Relaxed point defects in Mg2ZnSeS2 (Cmc21)

Each is one defect in a periodic cell, named by the atoms that it adds and removes. Nearby atoms may have rearranged, and its site needn't be the most stable one. Unless it was free, the lattice is the bulk crystal's, which may come from another functional.

One interstitial Cd atom (CdMg16S16Se8Zn8, charge +2), relaxed in r2SCAN:
49
Lattice="0 6.9709 -6.5319 0 6.9709 6.5319 11.9913 0 0" pbc="T T T"
Cd 0.001 6.953 -5.496
Se 5.998 8.098 -4.21
Se 0.001 4.58 -4.12
S 4.058 4.706 -4.115
S 7.936 4.707 -4.114
S 1.943 8.13 -4.136
S 10.052 8.13 -4.135
Zn 5.996 5.788 -3.381
Zn 0.002 9.324 -3.324
Mg 4.005 9.37 -3.269
Mg 7.99 9.371 -3.268
Mg 2.133 5.803 -3.171
Mg 9.861 5.803 -3.17
S 4.158 2.446 -0.891
S 7.837 2.447 -0.891
Se 5.997 5.955 -0.942
Se 0.002 9.205 -0.907
Se 5.997 12.885 -0.932
Se 0.002 2.337 -0.83
S 1.954 5.773 -0.758
S 10.04 5.773 -0.757
S 4.009 9.309 -0.834
S 7.985 9.31 -0.833
S 1.911 12.803 -0.756
S 10.082 12.805 -0.755
Zn 5.997 8.254 -0.154
Zn 0 11.425 -0.16
Zn 5.999 1.237 -0.119
Mg 2.296 1.262 -0.139
Mg 9.699 1.266 -0.138
Zn 0.002 4.724 -0.03
Mg 4.007 4.702 0.027
Mg 7.986 4.703 0.027
Mg 2.105 8.073 0.049
Mg 9.89 8.074 0.05
Mg 3.978 11.61 -0.014
Mg 8.016 11.611 -0.014
Se 5.998 8.075 2.29
Se 0.001 4.62 2.418
S 4.034 4.693 2.471
S 7.961 4.694 2.471
S 1.984 8.181 2.498
S 10.01 8.182 2.5
Zn 5.997 5.787 3.152
Zn 0.002 9.101 3.221
Mg 4.018 9.376 3.201
Mg 7.977 9.378 3.201
Mg 2.063 5.866 3.279
Mg 9.932 5.867 3.279

One interstitial Cd atom (CdMg16S16Se8Zn8), relaxed in r2SCAN:
49
Lattice="0 6.9709 -6.5319 0 6.9709 6.5319 11.9913 0 0" pbc="T T T"
Se 0.039 4.541 -4.184
Se 6.025 8.095 -4.188
S 7.936 4.633 -4.125
S 4.046 4.703 -4.06
S 1.991 8.164 -4.075
S 10.09 7.935 -3.955
Zn 6.023 5.777 -3.393
Mg 2.045 5.855 -3.293
Zn 0.049 9.178 -3.299
Mg 3.985 9.345 -3.28
Mg 8.078 9.337 -3.306
Mg 9.957 5.649 -3.222
S 7.817 2.219 -0.971
Se 0.011 2.357 -0.959
Se 6.011 5.874 -0.935
Se 0.01 9.361 -0.876
Se 5.925 12.836 -0.85
S 3.992 2.332 -0.801
S 2.003 5.823 -0.842
S 10.045 5.795 -0.812
S 4.027 9.292 -0.839
S 7.939 9.272 -0.845
S 10.017 12.736 -0.831
S 1.956 12.776 -0.753
Zn 0.09 4.746 -0.16
Zn 5.924 1.212 -0.113
Mg 9.932 8.101 -0.054
Zn 5.976 8.194 -0.144
Zn 11.976 11.684 -0.101
Mg 2.03 1.148 0.015
Mg 9.833 1.083 -0.029
Mg 7.978 4.534 -0.008
Mg 3.973 4.641 -0.001
Mg 2.068 8.114 -0.001
Mg 3.922 11.566 0.042
Mg 8.005 11.577 -0.045
Cd 10.076 3.45 1.26
Se 5.906 8.099 2.302
S 4.043 4.674 2.444
S 2.006 8.164 2.44
S 10.038 8.152 2.405
Se 0.185 4.66 2.462
S 7.81 4.781 2.544
Zn 0.027 9.194 3.12
Zn 5.9 5.844 3.245
Mg 7.985 9.275 3.151
Mg 9.936 5.871 3.254
Mg 3.944 9.389 3.286
Mg 2.195 5.928 3.362

One interstitial Cd atom (CdMg16S16Se8Zn8, charge +1, atomic moments summing to 0.6 μB), relaxed in r2SCAN:
49
Lattice="0 6.9709 -6.5319 0 6.9709 6.5319 11.9913 0 0" pbc="T T T"
Cd 0.002 6.982 -5.382
Se 5.997 8.097 -4.203
Se 0.001 4.527 -4.116
S 4.052 4.702 -4.1
S 7.941 4.702 -4.099
S 2.022 8.196 -4.048
S 9.976 8.198 -4.046
Zn 5.996 5.788 -3.38
Zn 0.004 9.33 -3.322
Mg 2.11 5.829 -3.196
Mg 9.884 5.829 -3.196
Mg 4.031 9.39 -3.23
Mg 7.965 9.389 -3.23
Se 0.002 2.374 -0.882
S 4.11 2.397 -0.872
S 7.886 2.397 -0.873
Se 5.997 5.926 -0.936
Se 0.002 9.288 -0.893
Se 5.996 12.885 -0.926
S 1.963 5.794 -0.775
S 10.032 5.793 -0.775
S 4.043 9.3 -0.798
S 7.953 9.301 -0.798
S 1.992 12.76 -0.838
S 10 12.76 -0.839
Zn -0.001 11.567 -0.192
Mg 2.217 1.206 -0.092
Zn 5.998 1.248 -0.122
Mg 9.778 1.205 -0.09
Zn 0.003 4.711 -0.097
Zn 5.999 8.217 -0.107
Mg 3.99 4.671 0.003
Mg 8.004 4.671 0.002
Mg 2.084 8.099 0.023
Mg 9.911 8.098 0.023
Mg 3.985 11.605 -0.009
Mg 8.007 11.606 -0.008
Se 5.997 8.093 2.335
Se 0.001 4.62 2.364
S 4.062 4.69 2.443
S 7.932 4.688 2.441
S 1.982 8.157 2.468
S 10.011 8.157 2.468
Mg 2.076 5.844 3.239
Zn 5.998 5.795 3.153
Mg 9.917 5.842 3.238
Zn 0.001 9.119 3.207
Mg 3.978 9.365 3.216
Mg 8.017 9.365 3.215
